Relaxed structures from a DFT study of CHNC adsorbed on Co/Si-terminated CoSi(100)

They can include metastable forms and reference structures, such as a clean host or a free molecule. Learned potentials proposed many of the starting structures, and made any amorphous part.

A slab (C2Co48HNSi48), relaxed in rev-vdW-DF2 with the first 48 atoms held:
100
Lattice="12.4992 0 0 -3.1248 9.3744 0 0 0 22.5" pbc="T T F"
Co 0 2.219 6
Co 6.25 2.219 6
Co 3.125 5.344 6
Co 9.374 5.344 6
Co 0 8.469 6
Co 6.25 8.469 6
Si 0.983 0 6.055
Si 7.232 0 6.055
Si 4.107 3.125 6.055
Si 10.357 3.125 6.055
Si 0.983 6.25 6.055
Si 7.232 6.25 6.055
Si 4.687 0.58 6.874
Si 10.937 0.58 6.874
Co 2.468 1.562 6.929
Co 8.718 1.562 6.929
Si 1.562 3.704 6.874
Si 7.812 3.704 6.874
Co -0.657 4.687 6.929
Co 5.593 4.687 6.929
Si -1.562 6.829 6.874
Si 4.687 6.829 6.874
Co 2.468 7.812 6.929
Co 8.718 7.812 6.929
Co 4.687 2.468 8.21
Co 10.937 2.468 8.21
Co 1.562 5.593 8.21
Co 7.812 5.593 8.21
Co -1.562 8.718 8.21
Co 4.687 8.718 8.21
Si 0.58 1.562 8.264
Si 6.829 1.562 8.264
Si 3.704 4.687 8.264
Si 9.954 4.687 8.264
Si 0.58 7.812 8.264
Si 6.829 7.812 8.264
Co 5.344 0 9.139
Co 11.594 0 9.139
Si 3.125 0.983 9.084
Si 9.374 0.983 9.084
Co 2.219 3.125 9.139
Co 8.469 3.125 9.139
Si 0 4.107 9.084
Si 6.25 4.107 9.084
Co -0.906 6.25 9.139
Co 5.344 6.25 9.139
Si 3.125 7.232 9.084
Si 9.374 7.232 9.084
Co 0.011 2.213 10.421
Co 6.281 2.224 10.416
Co 3.135 5.344 10.412
Co 9.385 5.336 10.425
Co 0.007 8.481 10.431
Co 6.264 8.464 10.421
Si 0.98 0.003 10.51
Si 4.121 3.126 10.472
Si 10.359 3.116 10.501
Si 7.229 6.237 10.506
Si 0.978 6.261 10.477
Si 4.112 9.373 10.489
Si 4.701 0.566 11.298
Si 10.951 0.563 11.304
Co 8.744 1.526 11.314
Si 1.563 3.693 11.306
Si 7.829 3.689 11.311
Co -0.646 4.655 11.311
Si -1.56 6.815 11.306
Si 4.697 6.828 11.301
Co 2.481 7.799 11.3
Co 8.729 7.773 11.319
Co 2.464 1.568 11.352
Co 5.619 4.669 11.355
Co 4.747 2.466 12.552
Co 11.012 2.48 12.626
Co 1.582 5.621 12.571
Co 7.834 5.586 12.632
Co -1.516 8.729 12.63
Co 4.726 8.72 12.605
Si 3.694 4.713 12.674
Si 6.857 1.549 12.84
Si 9.976 4.664 12.848
Si 0.613 7.788 12.846
Si 0.635 1.539 12.916
Si 6.84 7.759 12.854
Co 8.493 3.045 13.403
Co -0.909 6.183 13.414
Co 2.208 9.33 13.42
Co 8.463 9.305 13.398
Si 3.234 0.935 13.477
Si 9.481 0.918 13.458
Co 2.316 3.067 13.52
Si 0.115 4.073 13.469
Co 5.244 6.226 13.538
Si 3.174 7.208 13.494
Si 9.464 7.169 13.467
Si 6.362 4.015 13.595
C 3.266 3.605 14.958
C 5.379 4.788 15.025
N 4.206 4.163 15.476
H 5.95 5.279 15.827

A slab (C2Co48HNSi48), relaxed in rev-vdW-DF2 with the first 48 atoms held:
100
Lattice="12.4992 0 0 -3.1248 9.3744 0 0 0 22.5" pbc="T T F"
Co 0 2.219 6
Co 6.25 2.219 6
Co 3.125 5.344 6
Co 9.374 5.344 6
Co 0 8.469 6
Co 6.25 8.469 6
Si 0.983 0 6.055
Si 7.232 0 6.055
Si 4.107 3.125 6.055
Si 10.357 3.125 6.055
Si 0.983 6.25 6.055
Si 7.232 6.25 6.055
Si 4.687 0.58 6.874
Si 10.937 0.58 6.874
Co 2.468 1.562 6.929
Co 8.718 1.562 6.929
Si 1.562 3.704 6.874
Si 7.812 3.704 6.874
Co -0.657 4.687 6.929
Co 5.593 4.687 6.929
Si -1.562 6.829 6.874
Si 4.687 6.829 6.874
Co 2.468 7.812 6.929
Co 8.718 7.812 6.929
Co 4.687 2.468 8.21
Co 10.937 2.468 8.21
Co 1.562 5.593 8.21
Co 7.812 5.593 8.21
Co -1.562 8.718 8.21
Co 4.687 8.718 8.21
Si 0.58 1.562 8.264
Si 6.829 1.562 8.264
Si 3.704 4.687 8.264
Si 9.954 4.687 8.264
Si 0.58 7.812 8.264
Si 6.829 7.812 8.264
Co 5.344 0 9.139
Co 11.594 0 9.139
Si 3.125 0.983 9.084
Si 9.374 0.983 9.084
Co 2.219 3.125 9.139
Co 8.469 3.125 9.139
Si 0 4.107 9.084
Si 6.25 4.107 9.084
Co -0.906 6.25 9.139
Co 5.344 6.25 9.139
Si 3.125 7.232 9.084
Si 9.374 7.232 9.084
Co 0.011 2.236 10.432
Co 6.259 2.213 10.428
Co 3.148 5.332 10.415
Co 9.383 5.339 10.421
Co 0.02 8.474 10.406
Co 6.263 8.464 10.431
Si 0.984 0.016 10.475
Si 7.234 0.002 10.491
Si 4.109 3.11 10.501
Si 10.356 3.135 10.511
Si 0.993 6.238 10.466
Si 7.232 6.24 10.501
Si 4.699 0.556 11.345
Si 10.944 0.575 11.305
Co 2.482 1.542 11.325
Co 8.73 1.533 11.316
Si 1.571 3.694 11.308
Si 7.819 3.692 11.307
Co 5.614 4.653 11.315
Si -1.567 6.823 11.302
Si 4.696 6.811 11.308
Co 2.506 7.784 11.281
Co 8.727 7.787 11.303
Co -0.665 4.706 11.363
Co 4.706 2.451 12.623
Co 10.983 2.488 12.628
Co 1.624 5.611 12.571
Co 7.878 5.608 12.632
Co -1.524 8.743 12.552
Co 4.722 8.736 12.612
Si 0.611 7.788 12.659
Si 6.825 1.508 12.85
Si 6.854 7.796 12.84
Si 0.611 1.55 12.854
Si 3.741 4.662 12.853
Si 10.006 4.67 12.922
Co 2.196 3.104 13.416
Co 8.452 3.061 13.402
Co 5.346 6.19 13.406
Si 9.469 7.209 13.45
Co 8.471 9.313 13.416
Si 9.47 0.935 13.466
Si 6.334 4.048 13.468
Si 0.096 4.096 13.502
Co -0.845 6.235 13.542
Si 3.223 7.165 13.488
Co 2.202 9.217 13.521
Si 3.14 0.975 13.622
C 3.968 0.002 15.045
C -0.326 7.247 14.955
N 0.207 8.197 15.482
H 4.428 0.587 15.853

A slab (C2Co48HNSi48), relaxed in rev-vdW-DF2 with the first 48 atoms held:
100
Lattice="12.4992 0 0 -3.1248 9.3744 0 0 0 22.5" pbc="T T F"
Co 0 2.219 6
Co 6.25 2.219 6
Co 3.125 5.344 6
Co 9.374 5.344 6
Co 0 8.469 6
Co 6.25 8.469 6
Si 0.983 0 6.055
Si 7.232 0 6.055
Si 4.107 3.125 6.055
Si 10.357 3.125 6.055
Si 0.983 6.25 6.055
Si 7.232 6.25 6.055
Si 4.687 0.58 6.874
Si 10.937 0.58 6.874
Co 2.468 1.562 6.929
Co 8.718 1.562 6.929
Si 1.562 3.704 6.874
Si 7.812 3.704 6.874
Co -0.657 4.687 6.929
Co 5.593 4.687 6.929
Si -1.562 6.829 6.874
Si 4.687 6.829 6.874
Co 2.468 7.812 6.929
Co 8.718 7.812 6.929
Co 4.687 2.468 8.21
Co 10.937 2.468 8.21
Co 1.562 5.593 8.21
Co 7.812 5.593 8.21
Co -1.562 8.718 8.21
Co 4.687 8.718 8.21
Si 0.58 1.562 8.264
Si 6.829 1.562 8.264
Si 3.704 4.687 8.264
Si 9.954 4.687 8.264
Si 0.58 7.812 8.264
Si 6.829 7.812 8.264
Co 5.344 0 9.139
Co 11.594 0 9.139
Si 3.125 0.983 9.084
Si 9.374 0.983 9.084
Co 2.219 3.125 9.139
Co 8.469 3.125 9.139
Si 0 4.107 9.084
Si 6.25 4.107 9.084
Co -0.906 6.25 9.139
Co 5.344 6.25 9.139
Si 3.125 7.232 9.084
Si 9.374 7.232 9.084
Co 0.014 2.213 10.426
Co 6.258 2.234 10.435
Co 3.135 5.337 10.425
Co 9.397 5.34 10.423
Co 0.009 8.461 10.432
Co 6.261 8.461 10.416
Si 0.986 0.001 10.494
Si 7.228 0.009 10.48
Si 4.106 3.134 10.511
Si 10.363 3.119 10.494
Si 0.984 6.241 10.501
Si 7.241 6.241 10.471
Si 4.687 0.572 11.307
Si 10.949 0.574 11.294
Co 2.479 1.53 11.323
Co 8.73 1.545 11.292
Si 1.571 3.689 11.309
Si 7.823 3.695 11.306
Co -0.631 4.651 11.32
Si -1.547 6.818 11.3
Si 4.683 6.824 11.304
Co 2.483 7.786 11.309
Co 8.739 7.81 11.303
Co 5.588 4.706 11.371
Co 10.968 2.426 12.621
Co 4.727 2.488 12.631
Co 1.627 5.609 12.63
Co 7.872 5.613 12.58
Co -1.551 8.736 12.631
Co 4.723 8.744 12.592
Si 6.848 7.803 12.681
Si 6.854 1.55 12.849
Si 9.997 4.645 12.843
Si 0.595 7.799 12.846
Si 0.58 1.5 12.86
Si 3.748 4.667 12.913
Co 2.194 3.061 13.41
Co 8.457 3.083 13.426
Co -0.909 6.188 13.402
Co 2.211 9.315 13.414
Si 3.216 0.936 13.479
Si 9.39 0.954 13.46
Si 0.091 4.055 13.475
Si 6.356 4.059 13.495
Si 9.478 7.134 13.457
Si 3.209 7.203 13.463
Co 5.436 6.217 13.559
Co 8.37 9.203 13.659
C 6.135 6.943 14.987
C 7.817 8.603 15.307
N 6.878 7.697 15.635
H 8.323 9.058 16.179

A slab (C2Co48HNSi48), relaxed in rev-vdW-DF2 with the first 48 atoms held:
100
Lattice="12.4992 0 0 -3.1248 9.3744 0 0 0 22.5" pbc="T T F"
Co 0 2.219 6
Co 6.25 2.219 6
Co 3.125 5.344 6
Co 9.374 5.344 6
Co 0 8.469 6
Co 6.25 8.469 6
Si 0.983 0 6.055
Si 7.232 0 6.055
Si 4.107 3.125 6.055
Si 10.357 3.125 6.055
Si 0.983 6.25 6.055
Si 7.232 6.25 6.055
Si 4.687 0.58 6.874
Si 10.937 0.58 6.874
Co 2.468 1.562 6.929
Co 8.718 1.562 6.929
Si 1.562 3.704 6.874
Si 7.812 3.704 6.874
Co -0.657 4.687 6.929
Co 5.593 4.687 6.929
Si -1.562 6.829 6.874
Si 4.687 6.829 6.874
Co 2.468 7.812 6.929
Co 8.718 7.812 6.929
Co 4.687 2.468 8.21
Co 10.937 2.468 8.21
Co 1.562 5.593 8.21
Co 7.812 5.593 8.21
Co -1.562 8.718 8.21
Co 4.687 8.718 8.21
Si 0.58 1.562 8.264
Si 6.829 1.562 8.264
Si 3.704 4.687 8.264
Si 9.954 4.687 8.264
Si 0.58 7.812 8.264
Si 6.829 7.812 8.264
Co 5.344 0 9.139
Co 11.594 0 9.139
Si 3.125 0.983 9.084
Si 9.374 0.983 9.084
Co 2.219 3.125 9.139
Co 8.469 3.125 9.139
Si 0 4.107 9.084
Si 6.25 4.107 9.084
Co -0.906 6.25 9.139
Co 5.344 6.25 9.139
Si 3.125 7.232 9.084
Si 9.374 7.232 9.084
Co 0.021 2.219 10.425
Co 6.262 2.216 10.429
Co 3.129 5.336 10.429
Co 9.385 5.352 10.431
Co 0.021 8.461 10.414
Co 6.253 8.462 10.414
Si 7.235 -0.001 10.5
Si 4.107 3.128 10.494
Si 10.364 3.139 10.5
Si 0.985 6.248 10.488
Si 7.229 6.248 10.501
Si -2.131 9.355 10.455
Si 4.701 0.574 11.3
Si 10.932 0.559 11.299
Co 2.501 1.537 11.286
Co 8.743 1.536 11.31
Si 1.549 3.697 11.342
Si 7.822 3.693 11.305
Co -0.645 4.685 11.337
Co 5.604 4.658 11.313
Si -1.57 6.829 11.296
Si 4.69 6.817 11.303
Co 2.488 7.787 11.305
Co 8.711 7.807 11.324
Co 11.015 2.45 12.589
Co 4.724 2.489 12.619
Co 1.614 5.638 12.616
Co 7.855 5.604 12.618
Co -1.522 8.743 12.583
Co 4.75 8.738 12.623
Si 0.615 1.453 12.661
Si 0.615 7.83 12.827
Si 6.868 1.554 12.851
Si 3.71 4.641 12.85
Si 9.995 4.7 12.891
Si 6.864 7.78 12.88
Co 8.483 3.072 13.406
Co 5.327 6.184 13.4
Co -0.967 6.333 13.439
Co 2.228 9.328 13.398
Si 3.23 0.926 13.473
Si 9.478 0.953 13.479
Co 2.188 3.023 13.456
Si 6.351 4.06 13.466
Si 3.225 7.195 13.469
Si 9.429 7.214 13.503
Co 8.472 9.288 13.516
Si 0.044 4.391 13.623
C 0.209 2.655 14.152
C 11.954 0.738 15.219
N -0.07 1.931 15.3
H 11.779 0.203 16.165

A slab (C2Co48HNSi48), relaxed in rev-vdW-DF2 with the first 48 atoms held:
100
Lattice="12.4992 0 0 -3.1248 9.3744 0 0 0 22.5" pbc="T T F"
Co 0 2.219 6
Co 6.25 2.219 6
Co 3.125 5.344 6
Co 9.374 5.344 6
Co 0 8.469 6
Co 6.25 8.469 6
Si 0.983 0 6.055
Si 7.232 0 6.055
Si 4.107 3.125 6.055
Si 10.357 3.125 6.055
Si 0.983 6.25 6.055
Si 7.232 6.25 6.055
Si 4.687 0.58 6.874
Si 10.937 0.58 6.874
Co 2.468 1.562 6.929
Co 8.718 1.562 6.929
Si 1.562 3.704 6.874
Si 7.812 3.704 6.874
Co -0.657 4.687 6.929
Co 5.593 4.687 6.929
Si -1.562 6.829 6.874
Si 4.687 6.829 6.874
Co 2.468 7.812 6.929
Co 8.718 7.812 6.929
Co 4.687 2.468 8.21
Co 10.937 2.468 8.21
Co 1.562 5.593 8.21
Co 7.812 5.593 8.21
Co -1.562 8.718 8.21
Co 4.687 8.718 8.21
Si 0.58 1.562 8.264
Si 6.829 1.562 8.264
Si 3.704 4.687 8.264
Si 9.954 4.687 8.264
Si 0.58 7.812 8.264
Si 6.829 7.812 8.264
Co 5.344 0 9.139
Co 11.594 0 9.139
Si 3.125 0.983 9.084
Si 9.374 0.983 9.084
Co 2.219 3.125 9.139
Co 8.469 3.125 9.139
Si 0 4.107 9.084
Si 6.25 4.107 9.084
Co -0.906 6.25 9.139
Co 5.344 6.25 9.139
Si 3.125 7.232 9.084
Si 9.374 7.232 9.084
Co 0.014 2.212 10.429
Co 6.256 2.234 10.433
Co 3.132 5.339 10.419
Co 9.4 5.342 10.424
Co 0.012 8.461 10.431
Co 6.256 8.46 10.41
Si 0.986 0.004 10.499
Si 7.227 0.008 10.478
Si 4.105 3.134 10.509
Si 10.364 3.119 10.494
Si 0.986 6.242 10.503
Si 7.24 6.24 10.473
Si 4.686 0.571 11.307
Si 10.95 0.564 11.311
Co 2.478 1.533 11.322
Co 8.727 1.551 11.283
Si 1.573 3.688 11.31
Si 7.813 3.698 11.308
Co -0.627 4.647 11.318
Si -1.536 6.816 11.296
Si 4.679 6.818 11.302
Co 2.487 7.785 11.317
Co 8.741 7.807 11.316
Co 5.586 4.704 11.359
Co 10.969 2.433 12.62
Co 4.728 2.487 12.624
Co 1.635 5.61 12.628
Co 7.869 5.608 12.581
Co -1.54 8.729 12.627
Co 4.721 8.744 12.588
Si 6.828 7.772 12.665
Si 6.851 1.558 12.842
Si 10.001 4.638 12.84
Si 0.59 1.502 12.913
Si 3.765 4.68 12.916
Si 0.603 7.797 12.858
Si 9.377 0.964 13.438
Co 2.208 3.07 13.409
Co 8.448 3.088 13.424
Co -0.895 6.178 13.398
Si 9.495 7.11 13.441
Co 2.214 9.32 13.416
Si 3.213 0.941 13.48
Si 0.104 4.048 13.473
Si 6.35 4.085 13.51
Si 3.225 7.21 13.481
Co 5.43 6.228 13.601
Co 8.376 9.184 13.599
C 7.653 8.426 15.014
C 5.905 6.777 15.301
N 6.851 7.677 15.598
H 5.395 6.37 16.19
